Relaxed structures from a DFT study of NO adsorbed on hydroxylated monoclinic HfO2(-111), with 2.3 terminal OH and 2.3 bridging OH per nm²

They can include metastable forms and reference structures, such as a clean host or a free molecule. Learned potentials proposed many of the starting structures, and made any amorphous part.

A slab (H12Hf36NO79, net moment 1 μB), relaxed in r2SCAN+rVV10 with the first 45 atoms held:
128
Lattice="11.8704 0 0 -4.9449 11.0328 0 0 0 28" pbc="T T F"
H 5.751 0.775 5.004
H 0.148 4.439 5
H 6.411 8.122 5.001
O 6.536 0.742 5.556
O 0.933 4.409 5.553
O 7.196 8.091 5.554
H 7.313 2.317 5.789
H 1.708 5.995 5.787
H -3.897 9.674 5.787
O 7.827 3.063 6.194
O 2.221 6.74 6.193
O -3.384 10.418 6.194
O 10.59 0.437 6.717
O 4.985 4.115 6.717
O -0.62 7.793 6.717
O 4.18 0.523 6.891
O -1.425 4.201 6.891
O 4.84 7.878 6.891
O 1.743 1.992 7.309
Hf 9.5 2.307 7.263
O 8.008 5.67 7.308
Hf 3.895 5.984 7.263
O 2.403 9.348 7.307
Hf -1.71 9.662 7.263
Hf 6.26 0.164 7.485
O 8.253 0.694 7.528
Hf 3.756 2.563 7.468
Hf 0.655 3.841 7.484
O 2.648 4.372 7.528
Hf -1.849 6.241 7.467
Hf 6.92 7.519 7.484
O -2.957 8.05 7.527
Hf 4.416 9.918 7.467
Hf 0.508 0.409 7.787
Hf 6.774 4.087 7.787
Hf 1.168 7.764 7.787
O 5.817 2.115 8.188
O 0.213 5.793 8.187
O 6.478 9.47 8.187
O -0.555 2.245 8.378
O 5.71 5.923 8.378
O 0.104 9.6 8.378
O 8.502 3.201 8.729
O 2.897 6.879 8.728
O -2.708 10.556 8.728
O 3.697 2.765 9.434
O -1.905 6.444 9.434
O 4.357 10.115 9.434
O 6.612 0.146 9.786
O 1.009 3.827 9.789
O 7.272 7.503 9.789
O 0.205 0.297 9.938
O 6.47 3.978 9.94
O 0.866 7.654 9.937
Hf 5.49 1.977 10.295
Hf -0.113 5.655 10.297
Hf 6.151 9.331 10.295
Hf -0.267 2.276 10.546
Hf 0.39 9.63 10.545
O 4.224 0.412 10.62
O -1.378 4.09 10.62
Hf 5.998 5.954 10.56
O 4.886 7.768 10.627
O 9.626 1.68 10.673
O 4.02 5.359 10.68
O -1.587 9.036 10.676
Hf 8.511 3.495 10.751
Hf 2.91 7.173 10.753
Hf -2.7 10.848 10.752
Hf 8.36 0.12 10.981
Hf 2.756 3.796 10.986
Hf -2.851 7.472 10.987
O 1.77 1.791 11.355
O 8.042 5.472 11.351
O 2.427 9.146 11.358
O 7.236 1.952 11.498
O 1.635 5.634 11.507
O -3.978 9.304 11.508
O 4.549 3.005 11.843
O -1.053 6.686 11.847
O 5.213 10.364 11.844
O -0.282 2.526 12.577
O 5.989 6.197 12.592
O 0.374 9.883 12.579
O 8.805 3.518 12.92
O 3.205 7.212 12.943
O -2.412 10.875 12.924
O 2.417 3.651 13.08
O -3.18 7.335 13.084
O 3.082 11.019 13.072
Hf 1.471 1.679 13.511
Hf 7.735 5.351 13.508
Hf 2.118 9.04 13.509
O 5.595 1.382 13.734
O -0.005 5.066 13.735
Hf 7.587 1.924 13.803
Hf 4.494 3.205 13.806
Hf 1.989 5.6 13.804
Hf -1.111 6.886 13.81
O 6.243 8.746 13.765
Hf -3.624 9.276 13.81
Hf 5.157 10.583 13.804
O 0.242 0.093 14.007
Hf -1.258 3.468 14.035
O 6.509 3.761 14.005
O 0.902 7.447 14.007
Hf -0.605 10.821 14.039
Hf 5.002 7.146 14.073
O 9.661 1.569 14.41
O 4.059 5.215 14.39
O -1.552 8.92 14.41
O 3.262 1.659 14.575
O -2.334 5.336 14.569
O 3.904 9.072 14.581
O 0.418 2.712 15.099
O 6.726 6.368 15.09
O 1.071 10.068 15.102
H 0.933 3.461 15.5
H 7.229 7.117 15.503
H 1.589 10.819 15.498
O 7.301 1.326 15.729
O 1.699 5.013 15.732
O 7.964 8.692 15.741
H 8.091 1.288 16.274
H 2.49 4.965 16.275
H -3.113 8.658 16.282
N 4.317 7.419 16.388
O 4.745 7.822 17.368

A slab (H12Hf36NO79, net moment 1 μB), relaxed in r2SCAN+rVV10 with the first 45 atoms held:
128
Lattice="11.8704 0 0 -4.9449 11.0328 0 0 0 28" pbc="T T F"
H 5.751 0.775 5.004
H 0.148 4.439 5
H 6.411 8.122 5.001
O 6.536 0.742 5.556
O 0.933 4.409 5.553
O 7.196 8.091 5.554
H 7.313 2.317 5.789
H 1.708 5.995 5.787
H -3.897 9.674 5.787
O 7.827 3.063 6.194
O 2.221 6.74 6.193
O -3.384 10.418 6.194
O 10.59 0.437 6.717
O 4.985 4.115 6.717
O -0.62 7.793 6.717
O 4.18 0.523 6.891
O -1.425 4.201 6.891
O 4.84 7.878 6.891
O 1.743 1.992 7.309
Hf 9.5 2.307 7.263
O 8.008 5.67 7.308
Hf 3.895 5.984 7.263
O 2.403 9.348 7.307
Hf -1.71 9.662 7.263
Hf 6.26 0.164 7.485
O 8.253 0.694 7.528
Hf 3.756 2.563 7.468
Hf 0.655 3.841 7.484
O 2.648 4.372 7.528
Hf -1.849 6.241 7.467
Hf 6.92 7.519 7.484
O -2.957 8.05 7.527
Hf 4.416 9.918 7.467
Hf 0.508 0.409 7.787
Hf 6.774 4.087 7.787
Hf 1.168 7.764 7.787
O 5.817 2.115 8.188
O 0.213 5.793 8.187
O 6.478 9.47 8.187
O -0.555 2.245 8.378
O 5.71 5.923 8.378
O 0.104 9.6 8.378
O 8.502 3.201 8.729
O 2.897 6.879 8.728
O -2.708 10.556 8.728
O 3.698 2.768 9.435
O -1.906 6.448 9.437
O 4.361 10.122 9.434
O 6.613 0.148 9.784
O 1.007 3.828 9.79
O 7.277 7.503 9.791
O 0.206 0.299 9.94
O 6.47 3.978 9.939
O 0.866 7.654 9.941
Hf 5.491 1.976 10.296
Hf -0.121 5.66 10.305
Hf 6.154 9.331 10.297
Hf -0.267 2.278 10.546
Hf 5.999 5.956 10.546
Hf 0.393 9.632 10.546
O 4.223 0.414 10.613
O -1.382 4.09 10.616
O 4.885 7.769 10.612
O 9.627 1.681 10.678
O 4.019 5.359 10.677
Hf 2.908 7.174 10.75
O -1.582 9.036 10.685
Hf 8.51 3.494 10.753
Hf -2.699 10.849 10.752
Hf 8.362 0.119 10.984
Hf 2.755 3.795 10.984
Hf -2.842 7.469 10.999
O 1.77 1.794 11.356
O 8.034 5.47 11.36
O 2.432 9.151 11.353
O 7.234 1.948 11.501
O 1.632 5.628 11.511
O -3.971 9.305 11.509
O 4.548 3.006 11.848
O 5.211 10.361 11.848
O -1.06 6.668 11.865
O -0.274 2.546 12.578
O 5.983 6.216 12.576
O 0.388 9.909 12.573
O 8.799 3.512 12.916
O 3.211 7.205 12.915
O -2.408 10.887 12.922
O 2.422 3.661 13.086
O -3.181 7.336 13.1
O 3.089 11.018 13.082
Hf 1.471 1.683 13.51
Hf 7.731 5.354 13.51
Hf 2.134 9.041 13.505
O 5.595 1.396 13.746
O 6.256 8.75 13.746
Hf 7.59 1.925 13.807
Hf 4.494 3.213 13.811
O -0.005 5.074 13.788
Hf 1.99 5.613 13.782
Hf -3.619 9.286 13.806
Hf 5.154 10.568 13.811
Hf -1.121 6.893 13.855
O 0.909 7.456 13.948
O 0.242 0.099 14.003
Hf -1.265 3.468 14.038
O 6.504 3.772 14.007
Hf 5.009 7.149 14.039
Hf -0.598 10.828 14.034
O 9.666 1.569 14.411
O 4.051 5.248 14.405
O -1.547 8.939 14.401
O 3.262 1.669 14.575
O -2.359 5.315 14.563
O 3.923 9.021 14.573
O 0.417 2.708 15.106
O 6.682 6.389 15.1
O 1.075 10.062 15.099
H 0.931 3.443 15.518
H 7.199 7.137 15.502
H 1.592 10.808 15.504
O 7.306 1.33 15.732
O 7.969 8.69 15.732
O 1.717 5.067 15.753
H 8.092 1.293 16.283
H 2.519 5.056 16.285
O -0.59 6.761 16.334
H -3.118 8.651 16.287
N 0.464 6.891 16.798

A slab (H12Hf36NO79, net moment 1 μB), relaxed in r2SCAN+rVV10 with the first 45 atoms held:
128
Lattice="11.8704 0 0 -4.9449 11.0328 0 0 0 28" pbc="T T F"
H 5.751 0.775 5.004
H 0.148 4.439 5
H 6.411 8.122 5.001
O 6.536 0.742 5.556
O 0.933 4.409 5.553
O 7.196 8.091 5.554
H 7.313 2.317 5.789
H 1.708 5.995 5.787
H -3.897 9.674 5.787
O 7.827 3.063 6.194
O 2.221 6.74 6.193
O -3.384 10.418 6.194
O 10.59 0.437 6.717
O 4.985 4.115 6.717
O -0.62 7.793 6.717
O 4.18 0.523 6.891
O -1.425 4.201 6.891
O 4.84 7.878 6.891
O 1.743 1.992 7.309
Hf 9.5 2.307 7.263
O 8.008 5.67 7.308
Hf 3.895 5.984 7.263
O 2.403 9.348 7.307
Hf -1.71 9.662 7.263
Hf 6.26 0.164 7.485
O 8.253 0.694 7.528
Hf 3.756 2.563 7.468
Hf 0.655 3.841 7.484
O 2.648 4.372 7.528
Hf -1.849 6.241 7.467
Hf 6.92 7.519 7.484
O -2.957 8.05 7.527
Hf 4.416 9.918 7.467
Hf 0.508 0.409 7.787
Hf 6.774 4.087 7.787
Hf 1.168 7.764 7.787
O 5.817 2.115 8.188
O 0.213 5.793 8.187
O 6.478 9.47 8.187
O -0.555 2.245 8.378
O 5.71 5.923 8.378
O 0.104 9.6 8.378
O 8.502 3.201 8.729
O 2.897 6.879 8.728
O -2.708 10.556 8.728
O 3.696 2.76 9.435
O -1.908 6.443 9.434
O 4.36 10.121 9.435
O 6.612 0.147 9.789
O 1.006 3.823 9.786
O 7.274 7.504 9.789
O 0.205 0.299 9.937
O 6.47 3.975 9.938
O 0.865 7.656 9.94
Hf 5.491 1.976 10.296
Hf -0.115 5.654 10.295
Hf 6.152 9.333 10.297
Hf -0.27 2.275 10.545
Hf 5.998 5.953 10.546
O 4.226 0.412 10.627
O -1.381 4.089 10.62
O 4.887 7.768 10.62
Hf 0.393 9.631 10.56
O 9.623 1.681 10.676
O 4.021 5.358 10.672
O -1.585 9.037 10.68
Hf 8.51 3.493 10.753
Hf 2.906 7.173 10.75
Hf -2.696 10.85 10.753
Hf 8.359 0.117 10.987
Hf 2.755 3.798 10.981
Hf -2.85 7.473 10.986
O 1.766 1.791 11.358
O 8.035 5.468 11.355
O 2.437 9.149 11.351
O 7.233 1.949 11.508
O 1.631 5.63 11.498
O -3.97 9.311 11.507
O 4.553 3.01 11.844
O -1.056 6.683 11.843
O 5.212 10.364 11.847
O -0.286 2.528 12.579
O 5.983 6.204 12.577
O 0.383 9.875 12.592
O 8.799 3.52 12.925
O 3.2 7.195 12.919
O -2.4 10.889 12.944
O 2.422 3.664 13.072
O -3.188 7.329 13.08
O 3.086 11.013 13.084
Hf 1.458 1.685 13.509
Hf 7.736 5.357 13.511
Hf 2.13 9.029 13.508
O -0.01 5.059 13.734
O 6.26 8.744 13.735
O 5.582 1.391 13.765
Hf 7.586 1.92 13.81
Hf 4.496 3.228 13.804
Hf 1.982 5.602 13.802
Hf -1.111 6.882 13.806
Hf -3.616 9.277 13.804
Hf 5.155 10.563 13.81
O 0.242 0.092 14.008
Hf -1.265 3.465 14.039
O 6.508 3.771 14.007
Hf 5.007 7.146 14.035
O 0.904 7.438 14.005
Hf -0.604 10.824 14.072
O 9.658 1.565 14.411
O 4.056 5.246 14.41
O -1.546 8.892 14.389
O 3.244 1.718 14.581
O -2.343 5.337 14.575
O 3.931 9.014 14.569
O 0.411 2.713 15.102
O 6.683 6.389 15.099
O 1.119 10.046 15.091
H 0.929 3.465 15.498
H 7.198 7.139 15.499
H 1.622 10.795 15.504
O 7.303 1.338 15.742
O 1.696 5.004 15.729
O 7.964 8.688 15.732
H 8.096 1.303 16.283
H 2.486 4.965 16.274
H -3.115 8.637 16.273
N 3.633 0.057 16.38
O 4.037 0.452 17.373

A slab (H12Hf36NO79, net moment 1 μB), relaxed in r2SCAN+rVV10 with the first 45 atoms held:
128
Lattice="11.8704 0 0 -4.9449 11.0328 0 0 0 28" pbc="T T F"
H 5.751 0.775 5.004
H 0.148 4.439 5
H 6.411 8.122 5.001
O 6.536 0.742 5.556
O 0.933 4.409 5.553
O 7.196 8.091 5.554
H 7.313 2.317 5.789
H 1.708 5.995 5.787
H -3.897 9.674 5.787
O 7.827 3.063 6.194
O 2.221 6.74 6.193
O -3.384 10.418 6.194
O 10.59 0.437 6.717
O 4.985 4.115 6.717
O -0.62 7.793 6.717
O 4.18 0.523 6.891
O -1.425 4.201 6.891
O 4.84 7.878 6.891
O 1.743 1.992 7.309
Hf 9.5 2.307 7.263
O 8.008 5.67 7.308
Hf 3.895 5.984 7.263
O 2.403 9.348 7.307
Hf -1.71 9.662 7.263
Hf 6.26 0.164 7.485
O 8.253 0.694 7.528
Hf 3.756 2.563 7.468
Hf 0.655 3.841 7.484
O 2.648 4.372 7.528
Hf -1.849 6.241 7.467
Hf 6.92 7.519 7.484
O -2.957 8.05 7.527
Hf 4.416 9.918 7.467
Hf 0.508 0.409 7.787
Hf 6.774 4.087 7.787
Hf 1.168 7.764 7.787
O 5.817 2.115 8.188
O 0.213 5.793 8.187
O 6.478 9.47 8.187
O -0.555 2.245 8.378
O 5.71 5.923 8.378
O 0.104 9.6 8.378
O 8.502 3.201 8.729
O 2.897 6.879 8.728
O -2.708 10.556 8.728
O 3.698 2.768 9.435
O -1.908 6.446 9.435
O 4.361 10.121 9.434
O 6.613 0.148 9.784
O 1.007 3.825 9.789
O 7.277 7.503 9.791
O 0.206 0.298 9.94
O 6.471 3.978 9.939
O 0.866 7.655 9.939
Hf 5.49 1.977 10.296
Hf -0.12 5.659 10.304
Hf 6.154 9.33 10.297
Hf -0.267 2.277 10.546
Hf 6 5.956 10.546
Hf 0.393 9.632 10.546
O 4.223 0.414 10.616
O -1.382 4.088 10.617
O 4.886 7.769 10.615
O 9.626 1.68 10.676
O 4.021 5.36 10.677
O -1.583 9.037 10.683
Hf 8.511 3.494 10.752
Hf 2.907 7.172 10.751
Hf -2.699 10.849 10.752
Hf 8.361 0.119 10.983
Hf 2.754 3.797 10.985
Hf -2.84 7.468 10.999
O 1.771 1.793 11.358
O 8.035 5.471 11.363
O 2.432 9.15 11.354
O 7.234 1.949 11.502
O 1.632 5.629 11.505
O -3.972 9.304 11.512
O 4.549 3.008 11.848
O 5.211 10.361 11.848
O -1.06 6.671 11.856
O -0.279 2.535 12.578
O 5.984 6.215 12.578
O 0.388 9.908 12.573
O 8.799 3.513 12.917
O 3.208 7.204 12.918
O -2.408 10.882 12.925
O 2.421 3.662 13.084
O -3.174 7.336 13.104
O 3.087 11.018 13.082
Hf 1.47 1.684 13.513
Hf 7.73 5.353 13.513
Hf 2.133 9.039 13.503
O 5.596 1.399 13.743
O 6.254 8.75 13.746
Hf 7.59 1.926 13.805
Hf 4.491 3.218 13.81
O -0.014 5.071 13.761
Hf 1.982 5.611 13.796
Hf -3.626 9.286 13.81
Hf 5.152 10.567 13.812
Hf -1.122 6.878 13.851
O 0.241 0.098 14.009
Hf -1.264 3.462 14.038
O 6.505 3.773 14.008
Hf 5.006 7.146 14.039
O 0.906 7.457 13.954
Hf -0.596 10.838 14.03
O 9.663 1.567 14.413
O 4.054 5.248 14.407
O -1.542 8.946 14.413
O 3.264 1.671 14.573
O -2.358 5.308 14.573
O 3.921 9.021 14.575
O 0.42 2.717 15.103
O 6.681 6.388 15.101
O 1.071 10.063 15.102
H 0.93 3.468 15.501
H 7.197 7.139 15.5
H 1.589 10.809 15.506
O 7.303 1.328 15.731
O 1.695 5.053 15.737
O 7.964 8.685 15.733
H 8.09 1.29 16.28
H 2.491 5.007 16.272
N -0.809 7.31 16.294
H -3.123 8.62 16.285
O 0.092 7.618 16.923
